Relaxed structures: Cu(111) on Ta2C(01−12) (anti-CdI2 structure)

The metal film is strained to fit the substrate, and the learned potential PET-MAD placed it. DFT then relaxed the substrate's upper half and the film's two nearest planes, with the rest of the film rigid.

The substrate's slab alone (15 C and 30 Ta atoms), relaxed in r2SCAN+rVV10:
45
Lattice="0 7.2948 0 -9.3085 0 0 0 0 26.9618" pbc="T T F"
Ta -7.756 5.422 5.5
Ta -4.653 5.422 5.5
Ta -1.55 5.422 5.5
C -9.307 3.929 5.597
C -6.204 3.929 5.597
C -3.102 3.929 5.597
Ta -7.756 2.494 6.101
Ta -4.653 2.494 6.101
Ta -1.55 2.494 6.101
Ta -6.205 0.162 7.157
Ta -3.102 0.162 7.157
Ta 0.001 0.162 7.157
C -7.756 5.945 7.527
C -4.653 5.945 7.527
C -1.551 5.945 7.527
Ta -6.205 4.449 7.847
Ta -3.102 4.449 7.847
Ta 0.001 4.449 7.847
Ta -7.757 2.131 8.99
Ta -4.654 2.131 8.99
Ta -1.551 2.131 8.99
C -6.206 0.624 9.308
C -3.103 0.624 9.308
C 0 0.624 9.308
Ta -7.757 6.417 9.619
Ta -4.654 6.417 9.619
Ta -1.551 6.417 9.619
Ta -6.206 4.098 10.765
Ta -3.103 4.098 10.765
Ta 0 4.098 10.765
C -7.757 2.602 11.085
C -4.654 2.602 11.085
C -1.551 2.602 11.085
Ta -6.206 1.089 11.457
Ta -3.103 1.089 11.457
Ta 0 1.089 11.457
Ta -7.757 6.051 12.512
Ta -4.655 6.051 12.512
Ta -1.552 6.051 12.512
C -6.206 4.617 13.013
C -3.103 4.617 13.013
C 0 4.617 13.013
Ta -7.757 3.125 13.11
Ta -4.655 3.125 13.11
Ta -1.552 3.125 13.11

The strained film alone (48 Cu atoms), relaxed in r2SCAN+rVV10:
48
Lattice="0 7.2948 0 -9.3085 0 0 0 0 26.9618" pbc="T T F"
Cu -7.543 0.204 15.409
Cu -2.888 0.204 15.409
Cu -5.215 1.42 15.409
Cu -0.561 1.42 15.409
Cu -7.543 2.636 15.409
Cu -2.888 2.636 15.409
Cu -5.215 3.852 15.409
Cu -0.561 3.852 15.409
Cu -7.543 5.067 15.409
Cu -2.888 5.067 15.409
Cu -5.215 6.283 15.409
Cu -0.561 6.283 15.409
Cu -9.001 0.205 17.417
Cu -4.346 0.205 17.417
Cu -6.674 1.421 17.417
Cu -2.019 1.421 17.417
Cu -9.001 2.637 17.417
Cu -4.346 2.637 17.417
Cu -6.674 3.853 17.417
Cu -2.019 3.853 17.417
Cu -9.001 5.068 17.417
Cu -4.346 5.068 17.417
Cu -6.674 6.284 17.417
Cu -2.019 6.284 17.417
Cu -5.811 0.207 19.441
Cu -1.157 0.207 19.441
Cu -8.138 1.422 19.441
Cu -3.484 1.422 19.441
Cu -5.811 2.638 19.441
Cu -1.157 2.638 19.441
Cu -8.138 3.854 19.441
Cu -3.484 3.854 19.441
Cu -5.811 5.07 19.441
Cu -1.157 5.07 19.441
Cu -8.138 6.286 19.441
Cu -3.484 6.286 19.441
Cu -7.362 0.207 21.497
Cu -2.708 0.207 21.497
Cu -5.035 1.422 21.497
Cu -0.381 1.422 21.497
Cu -7.362 2.638 21.497
Cu -2.708 2.638 21.497
Cu -5.035 3.854 21.497
Cu -0.381 3.854 21.497
Cu -7.362 5.07 21.497
Cu -2.708 5.07 21.497
Cu -5.035 6.286 21.497
Cu -0.381 6.286 21.497
